Relaxed surfaces of Zn16Ge2Al15As15S16 (R3m)

Miller indices refer to the conventional cell with roughly a = 15.7 Å, c = 19.1 Å. A slab's termination, or an adsorbate's site, needn't be the most stable one. Unless it was free, the lattice is the bulk crystal's, which may come from another functional.

A (11-20) slab (30 Al, 30 As, 4 Ge, 32 S and 32 Zn atoms), relaxed in r2SCAN with the first 64 atoms held:
128
Lattice="11.0931 0 0 -0.1395 15.638 0 0 0 27.7678" pbc="T T F"
As 4.122 1.931 10.924
S 9.697 1.996 10.924
Zn 5.528 3.895 10.924
Al 11.025 3.861 10.924
As 9.647 5.84 10.924
S 4.151 5.927 10.924
Ge 5.489 7.836 10.924
Zn 11.02 7.825 10.924
As 4.045 9.766 10.924
S 9.642 9.771 10.924
Al 10.932 11.721 10.924
Zn 5.487 11.757 10.924
S 4.061 13.701 10.924
Ge 9.565 13.656 10.924
Al 5.393 15.599 10.924
Zn 10.913 15.58 10.924
S 1.415 0.027 12.905
Al 2.722 1.907 12.891
Zn 8.31 1.94 12.882
As 1.335 3.884 12.888
S 6.904 3.923 12.889
Al 8.252 5.783 12.872
Zn 2.71 5.868 12.91
S 1.328 7.829 12.889
As 6.858 7.796 12.907
Al 2.643 9.712 12.929
Zn 8.253 9.82 12.873
As 1.278 11.685 12.879
S 6.826 11.743 12.909
Al 8.193 13.639 12.855
Zn 2.634 13.685 12.883
As 6.772 15.607 12.916
As 9.615 5.845 14.845
Al 10.961 11.699 14.849
Al 5.337 15.595 14.839
Zn 10.949 15.631 14.841
As 4.126 1.937 14.851
S 9.701 1.98 14.866
Zn 5.516 3.91 14.863
Al 11.031 3.88 14.868
S 4.116 5.876 14.854
Al 5.407 7.776 14.878
Zn 11.019 7.812 14.875
As 4.056 9.756 14.865
S 9.631 9.799 14.851
Zn 5.446 11.729 14.853
S 4.046 13.695 14.862
As 9.545 13.664 14.871
S 1.398 0.01 16.827
Al 2.712 1.893 16.787
Zn 8.322 2.001 16.843
As 1.348 3.866 16.837
S 6.896 3.924 16.808
Zn 2.704 5.866 16.833
S 1.346 7.846 16.811
As 6.841 7.788 16.801
Al 2.652 9.726 16.825
Zn 8.24 9.759 16.834
As 1.266 11.703 16.828
S 6.834 11.742 16.827
Al 8.182 13.602 16.844
Zn 2.641 13.687 16.806
As 6.789 15.615 16.81
Al 8.262 5.82 16.862
As 3.871 9.75 6.639
As 9.378 13.661 6.645
As 3.925 1.943 6.654
As 9.424 5.856 6.703
S 4.117 5.868 7.046
S 4.025 13.704 7.026
S 9.699 1.967 7.067
S 9.606 9.807 7.09
Al 5.136 0.041 7.406
Al 10.646 3.942 7.438
Al 5.044 7.851 7.398
Zn 5.15 3.802 7.492
Zn 10.626 7.756 7.518
Zn 5.055 11.661 7.48
Al 10.593 11.796 7.459
Zn 10.591 15.523 7.527
Al 2.801 1.894 8.829
Al 2.719 9.701 8.791
Al 8.31 5.778 8.87
Zn 2.712 5.895 8.93
As 6.894 7.802 8.949
Al 8.278 13.63 8.863
Zn 2.648 13.716 8.941
As 6.81 15.601 8.935
S 1.447 0.038 9.011
Zn 8.301 1.954 8.96
As 1.388 3.888 8.958
S 6.928 3.93 9.012
S 1.352 7.839 9.005
Zn 8.23 9.851 8.987
As 1.344 11.686 8.974
S 6.833 11.758 8.984
S 4.14 5.881 18.727
S 4.089 13.729 18.724
Ge 5.578 0.001 18.839
Zn 11.085 0.028 18.802
As 4.158 1.957 18.77
S 9.723 1.96 18.763
Zn 5.554 3.966 18.796
Ge 9.698 5.825 18.826
Zn 10.991 7.791 18.833
As 4.107 9.75 18.777
S 9.646 9.811 18.752
Zn 5.458 11.736 18.796
As 9.623 13.651 18.816
Al -0.006 3.875 18.928
Al 5.52 7.756 18.895
Al -0.065 11.652 18.91
Zn 7.913 1.967 20.236
Zn 2.279 13.6 20.248
Zn 2.35 5.798 20.263
Zn 7.85 9.637 20.253
Al 2.317 9.793 20.339
Al 7.792 13.668 20.308
Al 2.367 1.967 20.377
Al 7.899 5.908 20.352
S 6.828 3.931 20.746
S 1.352 7.848 20.735
S 6.811 11.733 20.718
S 1.25 15.636 20.705
As 6.545 15.632 20.98
As 1.199 3.872 21.091
As 6.591 7.789 21.077
As 1.098 11.704 21.062

A (11-20) slab (30 Al, 30 As, 4 Ge, 32 S and 32 Zn atoms), relaxed in r2SCAN with the first 64 atoms held:
128
Lattice="11.0931 0 0 -0.1395 15.638 0 0 0 27.7465" pbc="T T F"
As 4.126 1.937 10.911
S 9.701 1.98 10.897
Zn 5.516 3.91 10.899
Al 11.031 3.88 10.895
As 9.615 5.845 10.917
S 4.116 5.876 10.908
Al 5.407 7.776 10.885
Zn 11.019 7.812 10.887
As 4.056 9.756 10.898
S 9.631 9.799 10.912
Zn 5.446 11.729 10.909
Al 10.961 11.699 10.914
S 4.046 13.695 10.901
As 9.545 13.664 10.892
Al 5.337 15.595 10.924
Zn 10.949 15.631 10.921
Al 2.643 9.712 12.833
As 6.772 15.607 12.847
S 1.415 0.027 12.857
Al 2.722 1.907 12.872
Zn 8.31 1.94 12.88
As 1.335 3.884 12.874
S 6.904 3.923 12.874
Al 8.252 5.783 12.89
Zn 2.71 5.868 12.853
S 1.328 7.829 12.873
As 6.858 7.796 12.856
Zn 8.253 9.82 12.889
As 1.278 11.685 12.883
S 6.826 11.743 12.854
Al 8.193 13.639 12.908
Zn 2.634 13.685 12.88
As 4.122 1.931 14.839
S 9.697 1.996 14.839
Zn 5.528 3.895 14.839
Al 11.025 3.861 14.839
As 9.647 5.84 14.839
S 4.151 5.927 14.839
Ge 5.489 7.836 14.839
Zn 11.02 7.825 14.839
As 4.045 9.766 14.839
S 9.642 9.771 14.839
Al 10.932 11.721 14.839
Zn 5.487 11.757 14.839
S 4.061 13.701 14.839
Ge 9.565 13.656 14.839
Al 5.393 15.599 14.839
Zn 10.913 15.58 14.839
S 1.415 0.027 16.82
Al 2.722 1.907 16.806
Zn 8.31 1.94 16.797
As 1.335 3.884 16.803
S 6.904 3.923 16.804
Al 8.252 5.783 16.787
Zn 2.71 5.868 16.825
S 1.328 7.829 16.804
As 6.858 7.796 16.822
Al 2.643 9.712 16.844
Zn 8.253 9.82 16.788
As 1.278 11.685 16.794
S 6.826 11.743 16.824
Al 8.193 13.639 16.769
Zn 2.634 13.685 16.798
As 6.772 15.607 16.83
Ge 9.282 5.862 6.375
As 9.373 13.664 6.629
As 3.977 1.923 6.733
As 3.875 9.749 6.67
S 9.678 1.958 7.029
S 4.117 5.884 7.041
S 9.615 9.799 7.041
S 4.079 13.771 7.085
Al 10.565 4.048 7.282
Zn 10.592 7.599 7.387
Al 5.121 7.853 7.427
Al 10.566 11.754 7.389
Ge 5.215 0.08 7.481
Zn 5.189 3.885 7.531
Zn 5.097 11.615 7.51
Zn 10.54 15.57 7.473
Al 8.416 5.795 8.7
Al 2.702 9.694 8.825
Al 8.273 13.569 8.793
Al 2.718 1.911 8.915
Zn 8.334 2.043 8.911
As 1.325 3.895 8.868
Zn 2.68 5.889 8.922
Zn 8.245 9.769 8.916
As 1.306 11.698 8.919
S 1.402 0.02 8.982
S 6.943 3.947 9.028
S 1.333 7.843 8.978
As 6.92 7.756 8.983
S 6.867 11.745 9.005
Zn 2.609 13.714 8.985
As 6.876 15.611 8.986
S 9.726 1.977 18.713
S 4.13 5.879 18.728
S 9.647 9.801 18.709
S 4.059 13.708 18.721
Zn 0.005 0.01 18.775
As 4.157 1.932 18.785
Zn 5.507 3.92 18.79
As 9.676 5.841 18.764
Zn 11.009 7.85 18.78
As 4.094 9.746 18.794
Zn 5.428 11.762 18.78
As 9.612 13.652 18.789
Al -0.004 3.847 18.879
Al 5.469 7.754 18.903
Al -0.06 11.679 18.875
Al 5.431 15.583 18.888
Zn 7.933 1.853 20.218
Zn 2.323 5.777 20.235
Zn 7.848 9.716 20.213
Zn 2.269 13.603 20.231
Al 2.339 1.985 20.314
Al 7.863 5.883 20.299
Al 2.267 9.808 20.32
Al 7.808 13.716 20.318
S 1.376 0.015 20.698
S 6.901 3.916 20.681
S 1.296 7.831 20.681
S 6.812 11.746 20.683
As 6.666 7.799 21.021
As 6.578 15.613 21.049
As 1.117 3.887 21.051
As 1.06 11.708 21.054

A (01-12) slab (30 Al, 30 As, 4 Ge, 32 S and 32 Zn atoms), relaxed in r2SCAN with the first 64 atoms held:
128
Lattice="11.0931 0 0 0 15.7373 0 0 0 27.7436" pbc="T T F"
Zn 5.528 0 10.923
Al 11.025 0 10.889
As 1.335 1.965 10.911
Zn 5.516 3.939 10.938
Al 11.031 3.944 10.908
As 1.348 5.913 10.894
Al 11.002 7.869 10.93
As 1.348 9.824 10.894
Zn 5.516 11.798 10.938
Al 11.031 11.793 10.908
As 1.335 13.773 10.911
S 6.904 1.965 10.951
S 6.896 5.884 10.952
Zn 5.557 7.869 10.966
S 6.896 9.854 10.952
S 6.904 13.772 10.951
Al 8.252 1.948 12.811
Al 8.262 5.938 12.848
Al 8.262 9.799 12.848
Al 8.252 13.789 12.811
As 9.647 0 12.868
Zn 2.71 1.986 12.896
S 4.116 3.931 12.904
As 9.615 3.922 12.873
Zn 2.704 5.91 12.894
S 4.13 7.869 12.909
Ge 9.635 7.869 12.864
Zn 2.704 9.828 12.894
S 4.116 11.807 12.904
As 9.615 11.816 12.873
Zn 2.71 13.751 12.896
S 4.151 0 12.955
As 6.858 1.983 14.824
Al 5.407 3.954 14.804
Zn 11.019 3.951 14.84
As 6.841 5.877 14.816
Al 5.463 7.869 14.808
Zn 10.983 7.869 14.789
As 6.841 9.86 14.816
Al 5.407 11.783 14.804
Zn 11.019 11.786 14.84
As 6.858 13.754 14.824
Ge 5.489 0 14.864
Zn 11.02 0 14.852
S 1.328 1.965 14.857
S 1.346 5.887 14.874
S 1.346 9.85 14.874
S 1.328 13.772 14.857
Al 2.643 2.005 16.74
Al 2.643 13.732 16.74
As 4.045 0 16.794
S 9.642 0 16.798
Zn 8.253 1.949 16.848
As 4.056 3.941 16.784
S 9.631 3.927 16.827
Al 2.652 5.902 16.754
Zn 8.24 5.91 16.787
As 4.053 7.869 16.778
S 9.628 7.869 16.843
Al 2.652 9.836 16.754
Zn 8.24 9.827 16.787
As 4.056 11.796 16.784
S 9.631 11.811 16.827
Zn 8.253 13.788 16.848
As 7.21 1.979 6.667
As 7.146 5.943 6.74
As 7.146 9.794 6.74
As 7.21 13.758 6.667
S 1.331 1.963 7.048
S 1.35 5.896 7.027
S 1.35 9.841 7.027
S 1.331 13.774 7.048
Al 6.015 0 7.328
Al 5.973 3.896 7.366
Ge 5.953 7.869 7.412
Al 5.973 11.841 7.366
Zn 0.269 0 7.584
Zn 0.289 3.935 7.59
Zn 0.302 7.869 7.571
Zn 0.289 11.802 7.59
As 4.162 0 8.884
Al 2.723 1.952 8.905
Zn 8.193 1.974 8.901
As 4.143 3.913 8.898
Al 2.715 5.857 8.894
As 4.121 7.869 8.94
Al 2.715 9.88 8.894
As 4.143 11.824 8.898
Al 2.723 13.786 8.905
Zn 8.193 13.764 8.901
S 9.614 0 9.049
S 9.62 3.948 9.043
Zn 8.232 5.929 8.982
S 9.641 7.869 9.009
Zn 8.232 9.808 8.982
S 9.62 11.79 9.043
As 1.246 1.933 18.716
S 6.857 1.971 18.732
As 1.253 5.9 18.737
S 6.824 5.903 18.702
As 1.253 9.838 18.737
S 6.824 9.834 18.702
As 1.246 13.804 18.716
S 6.857 13.767 18.732
Zn 5.506 0 18.829
Zn 5.443 3.917 18.816
Al 10.939 3.921 18.826
Zn 5.419 7.869 18.808
Al 10.925 7.869 18.82
Zn 5.443 11.82 18.816
Al 10.939 11.816 18.826
Al 10.836 0 18.947
Zn 3.131 1.974 20.224
Zn 3.143 5.899 20.244
Al 8.515 5.897 20.194
Zn 3.143 9.838 20.244
Al 8.515 9.841 20.194
Zn 3.131 13.763 20.224
Al 8.561 1.855 20.291
Al 8.561 13.882 20.291
S 4.223 0 20.723
S 4.229 3.932 20.762
S 4.228 7.869 20.769
S 4.229 11.806 20.762
As 9.62 3.934 20.884
As 9.622 7.869 20.914
As 9.62 11.803 20.884
Ge 9.766 0 21.203
